Relaxed surfaces of BiInTe (Pnma)

Miller indices refer to the conventional cell with roughly a = 17.3 Å, b = 4.4 Å, c = 5.7 Å. A slab's termination, or an adsorbate's site, needn't be the most stable one. Unless it was free, the lattice is the bulk crystal's, which may come from another functional.

A (001) slab (16 Bi, 16 In and 16 Te atoms), relaxed in RPBE with the first 40 atoms held:
48
Lattice="8.9401 0 0 0 17.6087 0 0 0 29.4185" pbc="T T F"
Te 1.118 11.446 6.169
Te 5.588 11.446 6.169
Bi 1.118 8.573 7.667
Bi 5.588 8.573 7.667
In 3.353 11.875 7.96
In 7.823 11.875 7.96
Te 3.353 14.556 9.094
Te 7.823 14.556 9.094
Bi 3.353 9.441 9.638
Bi 7.823 9.441 9.638
In 1.118 5.764 9.672
In 5.588 5.764 9.672
Bi 3.353 0.637 11.042
Bi 7.823 0.637 11.042
In 1.118 14.569 11.008
In 5.588 14.569 11.008
Te 3.353 5.712 11.579
Te 7.823 5.712 11.579
Te 1.118 11.897 12.219
Te 5.588 11.897 12.219
In 3.353 3.04 12.791
In 7.823 3.04 12.791
Bi 1.118 16.972 12.757
Bi 5.588 16.972 12.757
In 3.353 11.844 14.127
In 7.823 11.844 14.127
Bi 1.118 8.168 14.161
Bi 5.588 8.168 14.161
Te 1.118 3.093 14.699
Te 5.588 3.093 14.699
Te 3.353 14.516 15.339
Te 7.823 14.516 15.339
In 1.118 5.764 15.911
In 5.588 5.764 15.911
Bi 3.353 9.441 15.877
Bi 7.823 9.441 15.877
In 1.118 14.569 17.247
In 5.588 14.569 17.247
Bi 3.353 0.637 17.281
Bi 7.823 0.637 17.281
Te 3.351 5.728 17.828
Te 7.823 5.727 17.829
In 3.346 3.056 18.956
In 7.823 3.055 18.957
Bi 1.116 17.375 19.251
Bi 5.583 17.389 19.25
Te 5.584 2.633 20.747
Te 1.116 2.635 20.754
